Relaxed structures from a DFT study of Ag on Sn's site in Zn2SnO4 (P4122)

They can include metastable forms and reference structures, such as a clean host or a free molecule. Learned potentials proposed many of the starting structures, and made any amorphous part.

A periodic cell (AgO64Sn15Zn32, charge +1), relaxed in HSE06:
112
Lattice="6.133 6.133 -8.6148 6.133 -6.133 -8.6148 -6.133 6.133 -8.6148" pbc="T T T"
Zn 4.737 6.13 -23.69
O 4.553 3.197 -21.629
O 4.56 6.054 -21.586
Zn 6.136 4.747 -21.54
O 7.722 3.204 -21.445
Zn 4.575 7.686 -20.464
O 2.929 4.531 -19.48
Sn 7.58 3.067 -19.385
O 6.208 4.557 -19.432
O 6.214 1.571 -19.325
O 9.068 1.586 -19.291
O 2.924 7.72 -19.293
O 2.94 1.557 -19.231
Zn 4.572 4.611 -18.336
O 1.633 0.127 -17.282
O 7.697 0.073 -17.28
O 1.615 2.908 -17.31
O 7.713 2.926 -17.323
O 1.577 6.209 -17.281
O 1.591 9.081 -17.326
O 4.499 0.128 -17.184
O 10.701 0.073 -17.186
Zn 6.144 1.392 -17.234
Sn 9.199 1.435 -17.232
Ag 3.065 1.498 -17.234
O 4.517 2.908 -17.155
O 4.555 6.209 -17.184
Sn 3.066 7.584 -17.232
Zn 1.56 4.612 -16.128
O 3.192 1.558 -15.236
O 9.33 1.586 -15.174
O 3.208 7.721 -15.172
Zn 4.739 -0.005 -15.069
O -0.082 1.571 -15.139
O 6.044 1.569 -15.142
Sn -1.448 3.068 -15.081
Sn 4.695 3.068 -15.078
Zn -1.388 6.137 -15.079
Zn 4.747 6.137 -15.08
O -0.07 7.707 -15.128
Sn -1.435 9.2 -15.081
O 3.213 -1.583 -14.981
O 9.34 -1.589 -14.984
O 3.203 4.531 -14.986
O -0.076 4.557 -15.032
O 6.052 4.555 -15.048
O -0.065 10.7 -15.04
Zn 1.513 1.55 -13.998
Zn 7.68 1.548 -14.002
Zn 1.556 7.686 -14.001
O 4.56 -2.926 -13.014
O 4.556 -0.067 -12.981
O -1.591 3.203 -13.021
O 4.53 3.181 -13.031
O 4.564 6.048 -12.975
O -1.578 6.06 -12.967
Sn 3.07 -1.443 -12.921
Zn 6.13 -1.384 -12.923
Sn 9.202 -1.446 -12.928
O 1.577 -0.073 -12.884
O 7.702 -0.085 -12.875
Zn -0.004 4.748 -12.924
Sn 3.063 4.688 -12.924
Zn 6.135 4.748 -12.927
O 1.572 6.054 -12.879
O 7.735 -2.952 -12.818
O 1.58 3.197 -12.835
O 7.704 3.207 -12.835
Zn -1.514 7.682 -11.852
Zn 4.572 1.548 -11.833
O 2.931 -1.584 -10.864
O -3.214 4.549 -10.869
O 2.925 4.543 -10.867
Sn 7.57 -3.065 -10.772
O 6.213 -1.579 -10.802
Zn 1.386 0.004 -10.771
Zn 7.518 0.004 -10.77
Sn 1.431 3.067 -10.768
Sn 7.567 3.064 -10.772
O 0.063 4.568 -10.81
O 6.212 4.571 -10.808
Zn 1.395 6.13 -10.775
O 6.22 -4.565 -10.708
O 0.069 1.573 -10.722
O 2.924 1.587 -10.676
O 6.204 1.572 -10.718
Zn 4.572 -1.548 -9.686
Zn -1.583 4.573 -9.718
Zn 4.571 4.571 -9.692
O 1.573 0.076 -8.669
O 1.585 2.93 -8.711
Zn 6.121 -4.74 -8.615
O 4.559 0.075 -8.566
Zn 0.002 1.385 -8.62
Sn 3.066 1.442 -8.616
Zn 6.13 1.384 -8.615
O 4.552 -3.207 -8.527
O -1.592 2.948 -8.524
O 4.548 2.93 -8.524
Zn 1.56 -1.547 -7.549
Zn -4.552 4.573 -7.518
Zn 1.56 4.571 -7.543
O 3.208 1.586 -6.557
O -0.072 1.573 -6.517
Sn -1.435 3.065 -6.463
O 3.201 -1.585 -6.371
O -0.08 4.571 -6.428
Zn 1.56 1.548 -5.402
Sn 3.063 -1.442 -4.315
O 1.576 -0.067 -4.254
Zn -1.548 1.548 -3.234
Zn 1.392 -0.005 -2.166

A periodic cell (AgO64Sn15Zn32, net moment 1 μB), relaxed in HSE06:
112
Lattice="6.133 6.133 -8.6148 6.133 -6.133 -8.6148 -6.133 6.133 -8.6148" pbc="T T T"
Zn 4.753 6.136 -23.694
O 4.56 3.21 -21.648
O 4.562 6.061 -21.591
Zn 6.132 4.744 -21.539
O 7.714 3.199 -21.44
O 2.933 4.541 -19.489
Sn 7.57 3.062 -19.38
O 6.199 4.554 -19.423
O 6.199 1.572 -19.335
O 9.059 1.581 -19.29
O 2.93 7.717 -19.292
Zn 4.562 4.573 -18.312
O 1.627 0.104 -17.299
O 7.694 0.078 -17.278
O 1.609 2.902 -17.328
O 7.709 2.926 -17.321
O 1.578 6.204 -17.281
O 1.591 9.078 -17.326
O 4.506 0.103 -17.166
O 10.704 0.078 -17.187
Zn 0.016 1.389 -17.236
Zn 6.116 1.388 -17.229
Sn 9.199 1.44 -17.233
Ag 3.066 1.48 -17.233
O 4.553 6.203 -17.184
Sn 3.066 7.584 -17.232
O 4.522 2.901 -17.137
Zn 1.569 4.574 -16.153
Zn 7.68 4.576 -16.155
O 9.339 1.581 -15.176
O 3.202 7.717 -15.173
Zn 4.704 0.018 -15.062
O -0.067 1.572 -15.13
O 6.061 1.57 -15.131
Sn 4.675 3.046 -15.061
Sn -1.438 3.062 -15.085
Zn -1.378 6.133 -15.086
Zn 4.743 6.129 -15.079
O -0.069 7.71 -15.135
Sn -1.435 9.206 -15.094
O 3.199 -1.587 -14.968
O 6.039 -1.554 -15.04
O 9.34 -1.579 -14.994
O 3.235 1.56 -15.046
O 3.199 4.54 -14.976
O 6.041 4.546 -15.044
O -0.068 4.554 -15.042
O -0.063 10.701 -15.046
Zn 1.548 1.551 -13.987
Zn 7.684 1.551 -14.007
Zn 1.555 7.688 -14.001
O 4.548 -2.934 -13.015
O -1.583 3.199 -13.025
O 4.557 3.214 -12.996
O -1.568 6.051 -12.991
O 4.555 6.06 -12.975
O 7.708 -2.918 -12.854
Sn 3.066 -1.447 -12.91
Zn 6.135 -1.383 -12.925
Sn 9.202 -1.441 -12.935
O 1.567 -0.082 -12.859
O 4.564 -0.085 -12.942
O 7.71 -0.072 -12.875
Zn 0 4.744 -12.925
Sn 3.062 4.691 -12.915
Zn 6.13 4.749 -12.925
O 1.57 6.061 -12.873
O 1.572 3.21 -12.817
O 7.716 3.199 -12.835
Zn -1.549 7.684 -11.863
Zn -1.555 1.555 -11.849
Zn 4.575 1.556 -11.838
O 2.927 -1.591 -10.853
O -3.2 4.546 -10.883
O 2.926 4.554 -10.856
Sn 7.59 -3.087 -10.788
O 6.224 -1.586 -10.807
Zn 1.377 -0.001 -10.763
Zn 7.521 -0.004 -10.77
Sn 1.434 3.075 -10.758
Sn 7.577 3.07 -10.773
O 0.061 4.568 -10.804
O 6.226 4.579 -10.81
Zn 1.379 6.136 -10.77
O -3.236 7.693 -10.805
O 6.204 -4.563 -10.719
O 0.068 1.577 -10.715
O 2.923 1.59 -10.673
O 6.211 1.575 -10.719
Zn 4.585 -1.557 -9.696
Zn -1.585 4.595 -9.699
Zn 4.586 4.584 -9.7
O 1.572 0.076 -8.662
O 1.582 2.933 -8.702
O 4.56 0.075 -8.573
Zn -0.004 1.384 -8.614
Sn 3.067 1.446 -8.616
Zn 6.135 1.384 -8.621
O 4.555 -3.207 -8.529
O -1.591 2.945 -8.524
O 4.551 2.934 -8.535
Zn -4.55 4.595 -7.536
Zn 1.547 4.583 -7.535
O 3.209 1.589 -6.56
O -0.079 1.575 -6.517
Sn -1.446 3.07 -6.462
O 3.205 -1.592 -6.382
Zn 1.557 1.556 -5.396
Sn 3.066 -1.446 -4.325
O 1.568 -0.085 -4.293
Zn -1.552 1.551 -3.229
Zn 1.427 0.018 -2.174

A periodic cell (AgO64Sn15Zn32, charge -1, net moment 2 μB), relaxed in HSE06:
112
Lattice="6.133 6.133 -8.6148 6.133 -6.133 -8.6148 -6.133 6.133 -8.6148" pbc="T T T"
Zn 4.751 6.136 -23.698
O 4.548 3.201 -21.633
O 4.559 6.06 -21.59
Zn 6.132 4.748 -21.541
O 7.718 3.2 -21.447
O 2.936 4.552 -19.478
O 2.887 1.563 -19.377
O 6.208 1.575 -19.355
Sn 7.571 3.07 -19.386
O 6.21 4.567 -19.443
O 9.058 1.587 -19.293
O 2.933 7.716 -19.294
Zn 4.581 4.567 -18.298
O 7.704 0.083 -17.286
O 7.729 2.941 -17.33
O 1.483 2.976 -17.333
O 1.57 6.212 -17.281
O 1.583 9.057 -17.326
O 4.625 0.012 -17.151
O 10.694 0.082 -17.179
Zn 0.047 1.396 -17.22
Ag 3.066 1.449 -17.232
Zn 6.085 1.397 -17.245
Sn 9.2 1.447 -17.231
O 4.561 6.213 -17.184
Sn 3.065 7.573 -17.234
O 4.649 2.976 -17.131
Zn 1.55 4.566 -16.167
Zn 7.672 4.575 -16.151
O 9.339 1.585 -15.17
O 3.2 7.716 -15.172
Zn 4.714 0.015 -15.1
O -0.076 1.574 -15.11
O 3.245 1.563 -15.088
O 6.073 1.573 -15.117
Sn -1.439 3.068 -15.081
Sn 4.685 3.053 -15.095
Zn -1.388 6.134 -15.076
Zn 4.747 6.126 -15.081
O -0.078 7.709 -15.128
Sn -1.446 9.205 -15.076
O 9.33 -1.583 -14.986
O -0.078 4.567 -15.022
O 3.196 4.552 -14.986
O 6.057 4.564 -15.014
O -0.076 10.691 -15.024
Zn 1.578 1.551 -14.021
Zn 7.684 1.552 -14.006
Zn 1.553 7.686 -14
O 4.539 -2.938 -13.018
O 4.562 -0.083 -12.963
O -1.586 3.2 -13.019
O 4.553 3.212 -13.014
O -1.573 6.057 -12.978
O 4.55 6.064 -12.977
Sn 3.067 -1.442 -12.922
Zn 6.136 -1.384 -12.928
Sn 9.199 -1.445 -12.921
O 1.573 -0.076 -12.872
O 7.714 -0.069 -12.872
Zn -0.001 4.748 -12.924
Sn 3.065 4.688 -12.929
Zn 6.128 4.75 -12.922
O 1.573 6.06 -12.875
O 7.712 -2.92 -12.835
O 1.583 3.202 -12.832
O 7.725 3.195 -12.831
Zn -1.554 1.554 -11.851
Zn 4.581 1.557 -11.864
Zn -1.578 7.684 -11.83
O 2.933 -1.585 -10.862
O -3.193 4.53 -10.873
O 2.936 4.55 -10.863
Sn 7.58 -3.08 -10.755
O 6.208 -1.569 -10.837
Zn 1.387 0.001 -10.774
Zn 7.518 -0.006 -10.769
Sn 1.445 3.072 -10.774
Sn 7.575 3.065 -10.772
O 0.074 4.557 -10.826
O 6.21 4.556 -10.832
Zn 1.38 6.135 -10.767
O 6.192 -4.56 -10.733
O 0.077 1.576 -10.722
O 2.931 1.589 -10.677
O 6.205 1.573 -10.725
Zn 4.593 -1.557 -9.699
Zn -1.562 4.588 -9.692
Zn 4.594 4.596 -9.696
O 1.572 0.077 -8.667
O 1.585 2.938 -8.711
O -4.626 6.145 -8.699
O 4.559 0.077 -8.569
Zn -0.002 1.389 -8.615
Sn 3.066 1.445 -8.618
Zn 6.134 1.389 -8.62
O 4.536 -3.191 -8.521
O -1.585 2.924 -8.523
O 4.547 2.937 -8.524
Zn -4.573 4.589 -7.543
Zn 1.539 4.597 -7.539
O 3.201 1.588 -6.558
O -0.074 1.573 -6.51
Sn -1.443 3.068 -6.462
O 3.199 -1.586 -6.374
O -2.942 4.53 -6.362
O -0.078 4.556 -6.404
Zn 1.551 1.558 -5.371
Sn 3.065 -1.442 -4.314
O 1.57 -0.083 -4.273
Zn -1.552 1.552 -3.228
Zn 1.419 0.015 -2.135

A periodic cell (AgO64Sn15Zn32, charge -2, net moment 1 μB), relaxed in HSE06:
112
Lattice="6.133 6.133 -8.6148 6.133 -6.133 -8.6148 -6.133 6.133 -8.6148" pbc="T T T"
Zn 4.764 6.141 -23.704
O 4.558 3.223 -21.654
O 4.562 6.067 -21.595
Zn 6.127 4.743 -21.538
O 7.71 3.195 -21.438
O 2.942 4.557 -19.488
O 6.192 1.575 -19.362
Sn 7.56 3.065 -19.377
O 6.201 4.564 -19.432
O 9.048 1.584 -19.292
O 2.939 7.716 -19.292
Zn 4.571 4.54 -18.279
O 1.48 2.972 -17.356
O 7.705 0.087 -17.287
O 7.729 2.941 -17.327
O 1.571 6.207 -17.283
O 1.585 9.048 -17.331
O 10.693 0.087 -17.178
Zn 0.079 1.386 -17.228
Ag 3.066 1.403 -17.232
Zn 6.053 1.385 -17.237
Sn 9.199 1.451 -17.232
O 4.56 6.207 -17.182
Sn 3.066 7.568 -17.232
O 4.649 -0.025 -17.122
O 4.651 2.971 -17.109
Zn 1.561 4.54 -16.186
Zn 7.659 4.567 -16.143
O 9.35 1.584 -15.173
O 3.193 7.715 -15.173
Zn 4.676 0.039 -15.088
O -0.061 1.576 -15.103
O 6.091 1.575 -15.11
Sn 4.671 3.034 -15.074
Sn -1.429 3.066 -15.088
Zn -1.379 6.131 -15.087
Zn 4.746 6.12 -15.078
O -0.076 7.713 -15.136
Sn -1.445 9.211 -15.089
O 3.173 -1.609 -14.964
O 6.042 -1.571 -15.014
O 9.331 -1.574 -14.997
O -0.07 4.564 -15.033
O 3.19 4.556 -14.977
O 6.045 4.558 -15.016
O -0.074 10.692 -15.028
O 3.313 1.568 -14.838
Zn 1.59 1.554 -13.992
Zn 7.691 1.557 -14.01
Zn 1.553 7.689 -14
O 4.523 -2.947 -13.017
O -1.579 3.195 -13.027
O 4.586 3.261 -12.968
O -1.561 6.044 -13.005
O 4.541 6.08 -12.98
O 7.679 -2.872 -12.881
Sn 3.065 -1.446 -12.909
Zn 6.143 -1.382 -12.929
Sn 9.197 -1.435 -12.93
O 4.576 -0.112 -12.907
O 7.724 -0.052 -12.87
Zn 0.005 4.743 -12.927
Sn 3.067 4.697 -12.921
Zn 6.122 4.751 -12.921
O 1.57 6.067 -12.869
O 1.56 -0.089 -12.845
O 1.574 3.223 -12.811
O 7.742 3.186 -12.832
Zn -1.553 1.556 -11.851
Zn 4.58 1.569 -11.882
Zn -1.591 7.687 -11.858
Zn 4.574 7.689 -11.84
O -3.313 7.702 -11.012
O -3.175 4.524 -10.887
O 2.934 4.56 -10.853
Sn 7.594 -3.099 -10.776
O 2.927 -1.593 -10.849
O 6.22 -1.575 -10.836
Zn 1.378 -0.003 -10.763
Zn 7.519 -0.012 -10.772
Sn 1.444 3.078 -10.761
Sn 7.582 3.072 -10.776
O 0.073 4.559 -10.823
O 6.223 4.563 -10.836
Zn 1.368 6.141 -10.76
O 6.174 -4.558 -10.74
O 0.075 1.58 -10.714
O 2.929 1.595 -10.674
O 6.21 1.577 -10.728
Zn 4.606 -1.566 -9.707
Zn -1.56 4.596 -9.677
Zn 4.612 4.611 -9.704
O 1.571 0.079 -8.66
O 1.585 2.941 -8.701
O -4.649 6.109 -8.727
O 4.56 0.078 -8.575
Zn -0.006 1.389 -8.607
Sn 3.067 1.447 -8.617
Zn 6.138 1.389 -8.629
O 4.536 -3.191 -8.523
O -1.585 2.915 -8.519
O 4.548 2.941 -8.535
Zn -4.575 4.596 -7.558
Zn 1.52 4.611 -7.531
O 3.202 1.595 -6.56
O -0.079 1.578 -6.507
Sn -1.451 3.073 -6.458
O 3.205 -1.593 -6.387
Zn 1.551 1.569 -5.353
Sn 3.068 -1.445 -4.328
O 1.556 -0.113 -4.328
Zn 1.456 0.039 -2.147

A periodic cell (AgO64Sn15Zn32, charge -3), relaxed in HSE06:
112
Lattice="6.133 6.133 -8.6148 6.133 -6.133 -8.6148 -6.133 6.133 -8.6148" pbc="T T T"
Zn 4.758 6.141 -23.712
O 6.041 4.551 -23.606
O 4.543 3.217 -21.64
O 4.552 6.068 -21.592
Zn 6.124 4.755 -21.536
O 7.714 3.201 -21.443
O 2.944 4.569 -19.475
O 6.215 4.58 -19.456
O 6.203 1.58 -19.383
Sn 7.564 3.072 -19.379
O 9.051 1.596 -19.301
O 2.939 7.715 -19.292
Zn 4.588 4.552 -18.287
O 1.335 3.054 -17.351
O 7.732 0.096 -17.302
Zn 6.017 1.394 -17.262
O 7.751 2.964 -17.336
O 1.565 6.215 -17.281
O 1.577 9.022 -17.331
O 10.668 0.097 -17.163
Ag 3.07 1.244 -17.236
Zn 0.118 1.394 -17.201
Sn 9.199 1.466 -17.234
O 4.567 6.214 -17.184
Sn 3.067 7.56 -17.231
O 4.797 3.054 -17.115
Zn 1.545 4.552 -16.179
Zn 1.533 10.705 -16.162
Zn 7.648 4.568 -16.141
O 9.348 1.595 -15.166
O 3.191 7.714 -15.171
Zn 4.697 0.036 -15.123
O -0.071 1.58 -15.082
O 6.099 1.584 -15.096
Sn 4.673 3.04 -15.119
Sn -1.431 3.073 -15.085
Zn -1.393 6.138 -15.075
Zn 4.751 6.12 -15.081
O -0.083 7.716 -15.124
Sn -1.46 9.21 -15.074
O 6.074 -1.609 -14.962
O 9.317 -1.576 -14.988
O -0.083 4.58 -15.009
O 3.188 4.568 -14.99
O 6.058 4.575 -14.991
O 3.318 1.57 -14.878
Zn 1.607 1.559 -14.022
Zn 7.69 1.56 -14.008
Zn 1.554 7.692 -13.994
O 4.509 -2.95 -13.023
O -1.583 3.201 -13.022
O 4.577 3.253 -12.998
O -1.569 6.055 -12.99
O 4.538 6.086 -12.986
O 7.687 -2.879 -12.853
Sn 3.067 -1.438 -12.924
Zn 6.144 -1.384 -12.921
Sn 9.188 -1.439 -12.917
O 1.567 -0.078 -12.86
O 4.573 -0.103 -12.927
O 7.727 -0.046 -12.864
Sn 3.077 4.694 -12.933
Zn 6.121 4.746 -12.93
Zn 0.007 4.755 -12.929
O 1.579 6.068 -12.873
O 1.589 3.217 -12.824
O 7.754 3.183 -12.829
Zn -1.556 1.559 -11.855
Zn 4.591 1.576 -11.905
Zn -1.608 7.692 -11.828
O -3.32 7.704 -10.974
O 2.931 -1.581 -10.861
O 6.205 -1.558 -10.86
O -3.17 4.514 -10.873
O 0.092 4.55 -10.86
O 6.189 4.525 -10.887
O 2.947 4.556 -10.862
O 6.165 -4.548 -10.754
Zn 1.393 0.005 -10.775
Zn 7.514 -0.014 -10.769
Sn 1.459 3.076 -10.774
Sn 7.577 3.075 -10.775
Zn 1.374 6.141 -10.752
Sn 7.591 -3.093 -10.732
O 0.081 1.583 -10.726
O 2.939 1.591 -10.678
O 6.208 1.574 -10.731
Zn 4.616 -1.565 -9.708
Zn -1.534 4.572 -9.689
Zn 4.637 4.639 -9.692
O -4.875 5.96 -8.767
O 1.574 0.084 -8.664
O 1.583 2.947 -8.71
O 4.557 0.084 -8.57
Zn -0.003 1.393 -8.611
Zn 6.134 1.394 -8.624
Sn 3.065 1.456 -8.618
O 4.513 -3.168 -8.513
O -1.578 2.89 -8.52
O 4.549 2.946 -8.524
O -1.254 5.958 -8.467
Zn 1.493 4.639 -7.543
O 3.194 1.591 -6.557
O -0.075 1.573 -6.504
Sn -1.445 3.072 -6.462
O 3.199 -1.582 -6.374
O -2.963 4.513 -6.361
Zn 1.541 1.575 -5.329
Sn 3.064 -1.438 -4.311
O 1.558 -0.104 -4.307
Zn -1.558 1.56 -3.229
Zn 1.431 0.036 -2.113

A periodic cell (AgO64Sn15Zn32, charge +1), relaxed in DD-RSH-CAM:
112
Lattice="6.133 6.133 -8.6148 6.133 -6.133 -8.6148 -6.133 6.133 -8.6148" pbc="T T T"
Zn 4.725 6.13 -23.691
O 4.546 3.196 -21.638
O 4.554 6.038 -21.585
Zn 6.135 4.736 -21.54
O 7.732 3.204 -21.434
Zn 4.58 7.68 -20.464
O 2.931 4.523 -19.49
Sn 7.589 3.068 -19.385
O 6.225 4.55 -19.432
O 6.232 1.577 -19.326
O 9.069 1.594 -19.28
O 2.924 7.728 -19.282
O 2.939 1.566 -19.213
Zn 4.578 4.618 -18.34
O 1.648 0.148 -17.279
O 7.701 0.091 -17.279
O 1.625 2.904 -17.321
O 7.722 2.927 -17.335
O 1.583 6.226 -17.279
O 1.6 9.08 -17.336
O 4.484 0.149 -17.186
O 10.697 0.091 -17.186
Zn 6.143 1.41 -17.235
Sn 9.199 1.443 -17.232
Ag 3.065 1.505 -17.236
O 4.55 6.226 -17.186
Sn 3.066 7.59 -17.232
O 4.507 2.903 -17.142
Zn 1.553 4.619 -16.125
O 3.192 1.567 -15.256
O 9.33 1.594 -15.184
O 3.208 7.729 -15.183
Zn 4.726 -0.004 -15.066
O -0.099 1.577 -15.138
O 6.024 1.575 -15.143
Sn -1.457 3.068 -15.081
Sn 4.687 3.071 -15.079
O 6.036 4.549 -15.05
Zn -1.399 6.136 -15.08
Zn 4.737 6.138 -15.08
O -0.087 7.714 -15.126
Sn -1.446 9.2 -15.08
O 3.213 -1.59 -14.971
O 9.339 -1.597 -14.973
O 3.202 4.523 -14.976
O -0.093 4.55 -15.033
O -0.083 10.693 -15.04
Zn 1.501 1.542 -13.995
Zn 7.673 1.542 -14.003
Zn 1.551 7.68 -14.001
O 4.552 -2.927 -13.025
O 4.55 -0.084 -12.978
O -1.6 3.203 -13.032
O 4.52 3.182 -13.043
O -1.583 6.042 -12.966
O 4.558 6.031 -12.974
Sn 3.07 -1.451 -12.92
Sn 9.203 -1.455 -12.93
Zn 6.129 -1.395 -12.923
O 1.583 -0.091 -12.884
O 7.708 -0.103 -12.876
Zn -0.003 4.736 -12.925
Sn 3.062 4.681 -12.923
Zn 6.135 4.737 -12.927
O 1.578 6.038 -12.88
O 7.745 -2.952 -12.805
O 1.588 3.196 -12.825
O 7.713 3.206 -12.825
Zn -1.501 7.675 -11.855
Zn 4.576 1.543 -11.834
O 2.931 -1.593 -10.875
O -3.215 4.542 -10.88
O 2.925 4.535 -10.878
Sn 7.578 -3.062 -10.77
O 6.229 -1.584 -10.8
Zn 1.398 0.003 -10.771
Zn 7.528 0.004 -10.77
Sn 1.441 3.067 -10.769
Sn 7.575 3.064 -10.772
O 0.08 4.561 -10.811
O 6.23 4.564 -10.806
Zn 1.406 6.13 -10.774
O 6.241 -4.558 -10.707
O 0.086 1.579 -10.724
O 2.924 1.595 -10.665
O 6.22 1.579 -10.719
Zn 4.578 -1.542 -9.685
Zn -1.578 4.567 -9.727
Zn 4.578 4.579 -9.692
O 1.579 0.093 -8.669
O 1.593 2.93 -8.723
Zn 6.123 -4.722 -8.614
O 4.553 0.093 -8.567
Zn 0.002 1.396 -8.62
Zn 6.13 1.396 -8.615
Sn 3.066 1.451 -8.615
O 4.543 -3.207 -8.516
O -1.601 2.948 -8.514
O 4.541 2.931 -8.513
Zn 1.555 -1.541 -7.55
Zn -4.556 4.566 -7.508
Zn 1.554 4.578 -7.544
O 3.208 1.594 -6.567
O -0.088 1.579 -6.516
Sn -1.442 3.065 -6.462
O 3.2 -1.593 -6.36
O -0.097 4.565 -6.43
Zn 1.555 1.544 -5.401
Sn 3.062 -1.45 -4.316
O 1.582 -0.084 -4.256
Zn -1.542 1.542 -3.232
Zn 1.405 -0.004 -2.169

A periodic cell (AgO64Sn15Zn32, net moment 1 μB), relaxed in DD-RSH-CAM:
112
Lattice="6.133 6.133 -8.6148 6.133 -6.133 -8.6148 -6.133 6.133 -8.6148" pbc="T T T"
Zn 4.742 6.136 -23.696
O 4.551 3.212 -21.658
O 4.554 6.041 -21.591
Zn 6.132 4.732 -21.538
O 7.723 3.2 -21.428
Zn 4.583 7.681 -20.465
O 2.936 4.534 -19.499
O 2.896 1.569 -19.42
Sn 7.579 3.064 -19.381
O 6.217 4.547 -19.422
O 6.218 1.579 -19.335
O 9.059 1.59 -19.278
O 2.929 7.728 -19.281
Zn 4.569 4.582 -18.312
O 1.63 0.118 -17.301
O 7.702 0.096 -17.277
O 1.612 2.902 -17.346
O 7.721 2.926 -17.335
O 1.585 6.222 -17.281
O 1.601 9.075 -17.342
O 4.503 0.117 -17.164
O 10.696 0.096 -17.188
Zn 0.017 1.404 -17.236
Zn 6.115 1.403 -17.228
Sn 9.199 1.449 -17.232
Ag 3.066 1.479 -17.232
O 4.547 6.223 -17.184
Sn 3.066 7.588 -17.233
O 4.518 2.902 -17.12
Zn 1.563 4.581 -16.153
Zn 7.673 4.581 -16.157
O 9.338 1.589 -15.186
O 3.202 7.728 -15.184
Zn 4.692 0.02 -15.058
O -0.086 1.58 -15.13
O 6.043 1.577 -15.129
Sn 4.665 3.049 -15.06
Sn -1.448 3.064 -15.084
Zn -1.388 6.132 -15.087
Zn 4.732 6.128 -15.078
O -0.087 7.717 -15.133
Sn -1.442 9.208 -15.089
O 3.198 -1.595 -14.957
O 9.339 -1.587 -14.982
O 3.236 1.569 -15.044
O -0.085 4.547 -15.043
O 3.196 4.534 -14.966
O 6.024 4.54 -15.045
O -0.078 10.695 -15.047
Zn 1.539 1.545 -13.983
Zn 7.678 1.548 -14.005
Zn 1.549 7.681 -14
O 4.54 -2.932 -13.026
O -1.591 3.199 -13.036
O 4.548 3.215 -13.006
O -1.575 6.032 -12.991
O 4.549 6.043 -12.973
Sn 3.066 -1.457 -12.907
Sn 9.2 -1.451 -12.933
Zn 6.136 -1.395 -12.924
O 1.574 -0.101 -12.859
O 4.556 -0.104 -12.939
O 7.717 -0.09 -12.877
Zn 0 4.732 -12.926
Sn 3.066 4.683 -12.918
Zn 6.129 4.737 -12.925
O 1.578 6.041 -12.874
O 7.718 -2.918 -12.844
O 1.581 3.213 -12.805
O 7.725 3.202 -12.824
Zn -1.54 7.678 -11.866
Zn 4.582 1.55 -11.839
O 2.928 -1.599 -10.863
O -3.198 4.538 -10.893
O 2.925 4.545 -10.868
Sn 7.599 -3.083 -10.791
O 6.24 -1.592 -10.805
Zn 1.387 -0.001 -10.763
Zn 7.533 -0.005 -10.772
Sn 1.442 3.072 -10.759
Sn 7.584 3.071 -10.777
O 0.079 4.561 -10.803
O 6.242 4.572 -10.81
Zn 1.39 6.136 -10.769
O 6.222 -4.556 -10.721
O 0.085 1.583 -10.716
O 2.924 1.598 -10.664
O 6.229 1.582 -10.718
Zn 4.591 -1.551 -9.693
Zn -1.579 4.593 -9.7
Zn 4.591 4.588 -9.698
O 1.579 0.093 -8.662
O 1.59 2.933 -8.715
O 4.552 0.094 -8.573
Zn -0.003 1.395 -8.614
Zn 6.135 1.395 -8.62
Sn 3.064 1.453 -8.62
O 4.544 -3.206 -8.515
O -1.602 2.941 -8.508
O 4.541 2.932 -8.518
Zn -4.554 4.593 -7.535
Zn 1.539 4.589 -7.537
O 3.209 1.599 -6.574
O -0.096 1.581 -6.517
Sn -1.452 3.07 -6.458
O 3.204 -1.599 -6.372
O -0.111 4.572 -6.425
Zn 1.551 1.551 -5.397
Sn 3.066 -1.457 -4.328
O 1.575 -0.103 -4.296
Zn -1.546 1.548 -3.23
Zn 1.439 0.019 -2.179
